Relaxed structures: P63/mmc Ti2AlC(0001) on Pm-3m Sr3SnO(100)

10 cells of Ti2AlC(0001) on 3 of Sr3SnO(100), with [1-100] along [010]; the film is strained by +0.9% and −2.9% in the plane and +0.7% along its normal. The learned potential PET-MAD placed the film on the substrate, for up to three pairs of terminations. DFT then relaxed up to 6 Å on each side of the interface, with the rest of the substrate held and the rest of the film rigid, and the same atoms of each slab alone.

The interface (20 Al, 20 C, 9 O, 9 Sn, 27 Sr and 40 Ti atoms), relaxed in r2SCAN+rVV10:
125
Lattice="5.1311 0 0 0 15.3932 0 0 0 40.32" pbc="T T F"
Sr 5.123 2.56 6.709
Sr 2.558 5.125 6.7
Sr 5.123 7.691 6.709
Sr 2.558 10.256 6.7
Sr 5.123 12.822 6.709
Sr 2.558 15.387 6.7
O 2.562 2.559 6.874
O 2.562 7.69 6.874
O 2.562 12.821 6.874
Sn 5.129 0 9.201
Sn 5.129 5.131 9.201
Sn 5.129 10.262 9.201
Sr 2.563 2.562 9.305
Sr 2.563 7.693 9.305
Sr 2.563 12.824 9.305
Sr 2.566 0 11.881
Sr 0 2.566 11.881
O 2.566 2.566 11.881
Sr 2.566 5.131 11.881
Sr 0 7.697 11.881
O 2.566 7.697 11.881
Sr 2.566 10.262 11.881
Sr 0 12.828 11.881
O 2.566 12.828 11.881
Sn 0 0 14.446
Sr 2.566 2.566 14.446
Sn 0 5.131 14.446
Sr 2.566 7.697 14.446
Sn 0 10.262 14.446
Sr 2.566 12.828 14.446
O 2.577 12.813 16.948
Sr 2.56 15.376 16.943
O 2.554 2.542 16.965
Sr 5.119 2.561 16.988
Sr 2.546 5.111 17.029
O 2.535 7.691 16.976
Sr 5.102 7.676 16.99
Sr 2.556 10.252 16.982
Sr 0.007 12.813 16.971
Sr 2.54 2.429 19.516
Sr 2.52 7.71 19.509
Sr 2.573 12.837 19.473
Sn 4.991 5.089 19.719
Sn 5.098 10.281 19.714
Sn 0.076 15.29 19.71
Ti 1.375 4.758 22.242
Ti 3.893 0.177 22.281
Ti 1.349 1.686 22.34
Ti 3.916 3.242 22.315
Ti 3.906 6.319 22.284
Ti 1.335 7.859 22.346
Ti 3.903 9.378 22.278
Ti 1.378 10.936 22.257
Ti 3.927 12.456 22.314
Ti 1.359 14.023 22.3
C 0.49 0.154 23.441
C 0.515 3.239 23.417
C 3.078 4.776 23.414
C 0.502 6.302 23.412
C 0.498 9.401 23.424
C 3.081 10.928 23.416
C 0.522 12.469 23.403
C 3.074 14.007 23.421
C 3.062 1.705 23.456
C 3.053 7.85 23.451
Ti 2.228 0.151 24.599
Ti 4.776 1.7 24.606
Ti 2.222 3.242 24.608
Ti 4.793 4.775 24.584
Ti 2.221 6.306 24.599
Ti 4.77 7.85 24.598
Ti 2.224 9.399 24.598
Ti 4.793 10.933 24.585
Ti 2.225 12.469 24.595
Ti 4.781 14.004 24.591
Al 3.964 0.156 26.875
Al 1.398 1.695 26.875
Al 3.964 3.235 26.875
Al 1.398 4.774 26.875
Al 3.964 6.313 26.875
Al 1.398 7.853 26.875
Al 3.964 9.392 26.875
Al 1.398 10.931 26.875
Al 3.964 12.47 26.875
Al 1.398 14.01 26.875
Ti 2.245 0.153 29.133
Ti 4.811 1.692 29.133
Ti 2.245 3.232 29.133
Ti 4.811 4.771 29.133
Ti 2.245 6.31 29.133
Ti 4.811 7.849 29.133
Ti 2.245 9.389 29.133
Ti 4.811 10.928 29.133
Ti 2.245 12.467 29.133
Ti 4.811 14.007 29.133
C 0.528 0.152 30.289
C 3.094 1.692 30.289
C 0.528 3.231 30.289
C 3.094 4.77 30.289
C 0.528 6.31 30.289
C 3.094 7.849 30.289
C 0.528 9.388 30.289
C 3.094 10.928 30.289
C 0.528 12.467 30.289
C 3.094 14.006 30.289
Ti 3.944 0.152 31.457
Ti 1.378 1.692 31.457
Ti 3.944 3.231 31.457
Ti 1.378 4.77 31.457
Ti 3.944 6.31 31.457
Ti 1.378 7.849 31.457
Ti 3.944 9.388 31.457
Ti 1.378 10.928 31.457
Ti 3.944 12.467 31.457
Ti 1.378 14.006 31.457
Al 2.22 0.153 33.701
Al 4.786 1.692 33.701
Al 2.22 3.232 33.701
Al 4.786 4.771 33.701
Al 2.22 6.31 33.701
Al 4.786 7.85 33.701
Al 2.22 9.389 33.701
Al 4.786 10.928 33.701
Al 2.22 12.468 33.701
Al 4.786 14.007 33.701

The strained slab of P63/mmc Ti2AlC(0001) alone (20 Al, 20 C and 40 Ti atoms), relaxed in r2SCAN+rVV10:
80
Lattice="5.1311 0 0 0 15.3932 0 0 0 25.6" pbc="T T F"
Ti 3.872 0.126 7.092
Ti 1.306 1.665 7.092
Ti 3.872 3.205 7.092
Ti 1.306 4.744 7.092
Ti 3.872 6.284 7.092
Ti 1.306 7.823 7.092
Ti 3.872 9.363 7.092
Ti 1.306 10.901 7.092
Ti 3.872 12.441 7.092
Ti 1.306 13.981 7.092
C 0.458 0.127 8.227
C 3.024 1.666 8.227
C 0.458 3.205 8.227
C 3.024 4.745 8.227
C 0.458 6.284 8.227
C 3.024 7.823 8.226
C 0.458 9.362 8.227
C 3.024 10.902 8.227
C 0.458 12.441 8.227
C 3.024 13.98 8.227
Ti 2.175 0.127 9.405
Ti 4.741 1.666 9.405
Ti 2.175 3.205 9.405
Ti 4.741 4.745 9.405
Ti 2.175 6.284 9.405
Ti 4.741 7.823 9.405
Ti 2.175 9.362 9.405
Ti 4.741 10.902 9.405
Ti 2.175 12.441 9.405
Ti 4.741 13.98 9.405
Al 3.914 0.128 11.682
Al 1.349 1.667 11.682
Al 3.914 3.206 11.682
Al 1.349 4.746 11.682
Al 3.914 6.285 11.682
Al 1.349 7.824 11.682
Al 3.914 9.364 11.682
Al 1.349 10.903 11.682
Al 3.914 12.442 11.682
Al 1.349 13.982 11.682
Ti 2.196 0.125 13.94
Ti 4.761 1.664 13.94
Ti 2.196 3.203 13.94
Ti 4.761 4.743 13.94
Ti 2.196 6.282 13.94
Ti 4.761 7.821 13.94
Ti 2.196 9.361 13.94
Ti 4.761 10.9 13.94
Ti 2.196 12.439 13.94
Ti 4.761 13.979 13.94
C 0.479 0.124 15.095
C 3.044 1.663 15.095
C 0.479 3.203 15.095
C 3.044 4.742 15.095
C 0.479 6.281 15.095
C 3.044 7.821 15.095
C 0.479 9.36 15.095
C 3.044 10.899 15.095
C 0.479 12.439 15.095
C 3.044 13.978 15.095
Ti 3.894 0.124 16.263
Ti 1.329 1.663 16.263
Ti 3.894 3.203 16.263
Ti 1.329 4.742 16.263
Ti 3.894 6.281 16.263
Ti 1.329 7.821 16.263
Ti 3.894 9.36 16.263
Ti 1.329 10.899 16.263
Ti 3.894 12.439 16.263
Ti 1.329 13.978 16.263
Al 2.171 0.125 18.507
Al 4.736 1.664 18.507
Al 2.171 3.203 18.507
Al 4.736 4.743 18.507
Al 2.171 6.282 18.507
Al 4.736 7.822 18.507
Al 2.171 9.361 18.507
Al 4.736 10.9 18.507
Al 2.171 12.439 18.507
Al 4.736 13.979 18.507

The interface (20 Al, 20 C, 9 O, 9 Sn, 27 Sr and 40 Ti atoms), relaxed in r2SCAN+rVV10:
125
Lattice="5.1311 0 0 0 15.3932 0 0 0 40.96" pbc="T T F"
Sr 2.561 2.565 6.592
Sr 2.561 7.697 6.592
Sr 2.561 12.827 6.592
Sn 5.126 0.001 6.951
Sn 5.126 5.132 6.951
Sn 5.126 10.263 6.951
Sr 2.563 0.001 9.333
O 2.562 2.564 9.299
Sr 5.128 2.568 9.336
Sr 2.563 5.132 9.333
O 2.562 7.695 9.299
Sr 5.128 7.699 9.336
Sr 2.563 10.263 9.333
O 2.562 12.826 9.299
Sr 5.128 12.83 9.336
Sn 0 0 11.934
Sr 2.566 2.566 11.934
Sn 0 5.131 11.934
Sr 2.566 7.697 11.934
Sn 0 10.262 11.934
Sr 2.566 12.828 11.934
Sr 2.566 0 14.5
Sr 0 2.566 14.5
O 2.566 2.566 14.5
Sr 2.566 5.131 14.5
Sr 0 7.697 14.5
O 2.566 7.697 14.5
Sr 2.566 10.262 14.5
Sr 0 12.828 14.5
O 2.566 12.828 14.5
Sn 5.127 -0.001 17.062
Sr 2.563 2.579 17.061
Sn 5.129 5.135 17.073
Sr 2.564 7.696 17.07
Sn 5.129 10.257 17.073
Sr 2.563 12.813 17.062
O 2.557 2.542 19.399
O 2.563 7.696 19.421
O 2.557 12.85 19.4
Sr 2.554 -0.001 19.647
Sr 5.125 2.559 19.715
Sr 2.564 5.135 19.701
Sr 5.127 7.696 19.723
Sr 2.564 10.257 19.702
Sr 5.125 12.832 19.715
Ti 2.561 1.541 22.996
Ti 5.118 6.121 23.016
Ti 2.556 7.692 22.954
Ti 5.118 9.262 23.017
Ti 2.561 13.842 22.995
Ti 5.114 15.388 22.988
Ti 5.12 3.091 23.069
Ti 2.567 4.618 23.067
Ti 2.567 10.766 23.067
Ti 5.12 12.291 23.069
C 4.273 7.692 24.132
C 1.712 15.388 24.13
C 4.274 1.531 24.157
C 1.716 3.068 24.166
C 4.277 4.616 24.196
C 1.712 6.164 24.151
C 1.712 9.219 24.151
C 4.278 10.767 24.197
C 1.716 12.315 24.166
C 4.274 13.852 24.157
Ti 0.865 1.523 25.322
Ti 3.425 3.064 25.346
Ti 0.871 4.62 25.344
Ti 3.426 6.171 25.329
Ti 0.86 7.691 25.311
Ti 3.426 9.212 25.329
Ti 0.871 10.763 25.344
Ti 3.425 12.319 25.346
Ti 0.865 13.86 25.322
Ti 3.423 15.388 25.316
Al 2.604 1.535 27.612
Al 0.038 3.074 27.612
Al 2.604 4.614 27.612
Al 0.038 6.153 27.612
Al 2.604 7.692 27.612
Al 0.038 9.232 27.612
Al 2.604 10.771 27.612
Al 0.038 12.31 27.612
Al 2.604 13.849 27.612
Al 0.038 15.389 27.612
Ti 0.885 1.532 29.87
Ti 3.45 3.071 29.87
Ti 0.885 4.611 29.87
Ti 3.45 6.15 29.87
Ti 0.885 7.689 29.87
Ti 3.45 9.229 29.87
Ti 0.885 10.768 29.87
Ti 3.45 12.307 29.87
Ti 0.885 13.847 29.87
Ti 3.45 15.386 29.87
C 4.299 1.532 31.025
C 1.734 3.071 31.025
C 4.299 4.61 31.025
C 1.734 6.149 31.025
C 4.299 7.689 31.025
C 1.734 9.228 31.025
C 4.299 10.767 31.025
C 1.734 12.307 31.025
C 4.299 13.846 31.025
C 1.734 15.385 31.025
Ti 2.583 1.531 32.193
Ti 0.018 3.071 32.193
Ti 2.583 4.61 32.193
Ti 0.018 6.149 32.193
Ti 2.583 7.689 32.193
Ti 0.018 9.228 32.193
Ti 2.583 10.767 32.193
Ti 0.018 12.307 32.193
Ti 2.583 13.846 32.193
Ti 0.018 15.385 32.193
Al 0.86 1.532 34.437
Al 3.425 3.071 34.437
Al 0.86 4.611 34.437
Al 3.425 6.15 34.437
Al 0.86 7.689 34.437
Al 3.425 9.229 34.437
Al 0.86 10.768 34.437
Al 3.425 12.307 34.437
Al 0.86 13.847 34.437
Al 3.425 15.386 34.437

The interface (20 Al, 20 C, 9 O, 9 Sn, 27 Sr and 40 Ti atoms), relaxed in r2SCAN+rVV10:
125
Lattice="5.1311 0 0 0 15.3932 0 0 0 40.32" pbc="T T F"
Sr 5.123 2.56 6.743
Sr 2.558 5.125 6.734
Sr 5.123 7.691 6.743
Sr 2.558 10.256 6.734
Sr 5.123 12.822 6.743
Sr 2.558 15.387 6.734
O 2.562 2.559 6.908
O 2.562 7.69 6.908
O 2.562 12.821 6.908
Sn 5.129 0 9.235
Sn 5.129 5.131 9.235
Sn 5.129 10.262 9.235
Sr 2.563 2.562 9.339
Sr 2.563 7.693 9.339
Sr 2.563 12.824 9.339
Sr 2.566 0 11.915
Sr 0 2.566 11.915
O 2.566 2.566 11.915
Sr 2.566 5.131 11.915
Sr 0 7.697 11.915
O 2.566 7.697 11.915
Sr 2.566 10.262 11.915
Sr 0 12.828 11.915
O 2.566 12.828 11.915
Sn 0 0 14.48
Sr 2.566 2.566 14.48
Sn 0 5.131 14.48
Sr 2.566 7.697 14.48
Sn 0 10.262 14.48
Sr 2.566 12.828 14.48
Sr 0.01 2.561 16.984
O 2.576 2.586 17.018
Sr 2.574 5.132 17.049
Sr 0.01 7.704 16.985
O 2.577 7.677 17.018
Sr 2.558 10.281 16.996
O 2.536 12.829 17.001
Sr 5.111 12.829 17.001
Sr 2.559 15.376 16.996
Sn 0.011 10.303 19.513
Sn 0.01 15.357 19.514
Sr 2.602 2.453 19.57
Sr 2.603 7.813 19.57
Sr 2.534 12.83 19.585
Sn 5.024 5.135 19.768
Al 1.368 11.004 22.142
Al 1.37 14.667 22.141
Al 4.014 0.582 22.158
Al 1.537 5.138 22.18
Al 4.013 9.696 22.157
Al 4.135 3.624 22.272
Al 4.137 6.652 22.272
Al 4.351 12.837 22.338
Al 1.5 2.126 22.409
Al 1.499 8.154 22.408
Ti 2.305 12.836 24.325
Ti 2.329 0.543 24.475
Ti 4.893 2.068 24.484
Ti 2.336 3.624 24.511
Ti 4.91 5.139 24.524
Ti 2.336 6.654 24.51
Ti 4.893 8.21 24.484
Ti 2.329 9.735 24.474
Ti 4.893 11.26 24.461
Ti 4.893 14.412 24.461
C 0.618 0.529 25.65
C 0.617 9.75 25.65
C 3.167 11.308 25.595
C 0.612 12.836 25.585
C 3.167 14.364 25.595
C 3.176 2.065 25.665
C 0.621 3.595 25.671
C 3.192 5.139 25.681
C 0.621 6.683 25.671
C 3.175 8.213 25.665
Ti 4.019 12.836 26.749
Ti 4.021 0.51 26.791
Ti 1.464 2.056 26.812
Ti 4.035 3.594 26.819
Ti 1.466 5.139 26.823
Ti 4.034 6.685 26.818
Ti 1.464 8.222 26.812
Ti 4.021 9.768 26.79
Ti 1.464 11.314 26.762
Ti 1.464 14.357 26.762
Al 2.291 0.521 29.081
Al 4.856 2.061 29.081
Al 2.291 3.6 29.081
Al 4.856 5.139 29.081
Al 2.291 6.679 29.081
Al 4.856 8.218 29.081
Al 2.291 9.757 29.081
Al 4.856 11.297 29.081
Al 2.291 12.836 29.081
Al 4.856 14.375 29.081
Ti 4.013 0.521 31.347
Ti 1.447 2.06 31.347
Ti 4.013 3.599 31.347
Ti 1.447 5.139 31.347
Ti 4.013 6.678 31.347
Ti 1.447 8.217 31.347
Ti 4.013 9.757 31.347
Ti 1.447 11.296 31.347
Ti 4.013 12.835 31.347
Ti 1.447 14.374 31.347
C 0.599 0.52 32.503
C 3.165 2.059 32.503
C 0.599 3.599 32.503
C 3.165 5.138 32.503
C 0.599 6.677 32.503
C 3.165 8.217 32.503
C 0.599 9.756 32.503
C 3.165 11.295 32.503
C 0.599 12.835 32.503
C 3.165 14.374 32.503
Ti 2.313 0.519 33.67
Ti 4.878 2.059 33.67
Ti 2.313 3.598 33.67
Ti 4.878 5.137 33.67
Ti 2.313 6.676 33.67
Ti 4.878 8.216 33.67
Ti 2.313 9.755 33.67
Ti 4.878 11.294 33.67
Ti 2.313 12.834 33.67
Ti 4.878 14.373 33.67

The strained slab of P63/mmc Ti2AlC(0001) alone (20 Al, 20 C and 40 Ti atoms), relaxed in r2SCAN+rVV10:
80
Lattice="5.1311 0 0 0 15.3932 0 0 0 25.6" pbc="T T F"
Al 4.076 0.522 7.085
Al 1.511 2.061 7.084
Al 4.076 3.6 7.084
Al 1.511 5.14 7.084
Al 4.076 6.679 7.084
Al 1.511 8.219 7.084
Al 4.076 9.758 7.084
Al 1.511 11.297 7.084
Al 4.076 12.836 7.084
Al 1.511 14.376 7.084
Ti 2.343 0.521 9.321
Ti 4.909 2.061 9.321
Ti 2.343 3.6 9.321
Ti 4.909 5.139 9.321
Ti 2.343 6.678 9.321
Ti 4.909 8.218 9.321
Ti 2.343 9.757 9.321
Ti 4.909 11.296 9.321
Ti 2.343 12.836 9.321
Ti 4.909 14.375 9.321
C 0.628 0.521 10.49
C 3.194 2.061 10.49
C 0.628 3.6 10.49
C 3.194 5.139 10.49
C 0.628 6.678 10.49
C 3.194 8.218 10.49
C 0.628 9.757 10.49
C 3.194 11.296 10.49
C 0.628 12.836 10.49
C 3.194 14.375 10.49
Ti 4.043 0.521 11.637
Ti 1.477 2.06 11.637
Ti 4.043 3.6 11.637
Ti 1.477 5.139 11.637
Ti 4.043 6.678 11.637
Ti 1.477 8.218 11.637
Ti 4.043 9.757 11.637
Ti 1.477 11.296 11.637
Ti 4.043 12.836 11.637
Ti 1.477 14.375 11.637
Al 2.311 0.52 13.919
Al 4.877 2.06 13.919
Al 2.311 3.599 13.919
Al 4.877 5.138 13.919
Al 2.311 6.678 13.919
Al 4.877 8.217 13.919
Al 2.311 9.756 13.919
Al 4.877 11.296 13.919
Al 2.311 12.835 13.919
Al 4.877 14.374 13.919
Ti 4.033 0.52 16.185
Ti 1.467 2.059 16.185
Ti 4.033 3.598 16.185
Ti 1.467 5.138 16.185
Ti 4.033 6.677 16.185
Ti 1.467 8.216 16.185
Ti 4.033 9.756 16.185
Ti 1.467 11.295 16.185
Ti 4.033 12.834 16.185
Ti 1.467 14.373 16.185
C 0.62 0.519 17.341
C 3.185 2.058 17.341
C 0.62 3.598 17.341
C 3.185 5.137 17.341
C 0.62 6.676 17.341
C 3.185 8.216 17.341
C 0.62 9.755 17.341
C 3.185 11.294 17.341
C 0.62 12.834 17.341
C 3.185 14.373 17.341
Ti 2.333 0.518 18.508
Ti 4.899 2.058 18.508
Ti 2.333 3.597 18.508
Ti 4.899 5.136 18.508
Ti 2.333 6.675 18.508
Ti 4.899 8.215 18.508
Ti 2.333 9.754 18.508
Ti 4.899 11.293 18.508
Ti 2.333 12.833 18.508
Ti 4.899 14.372 18.508
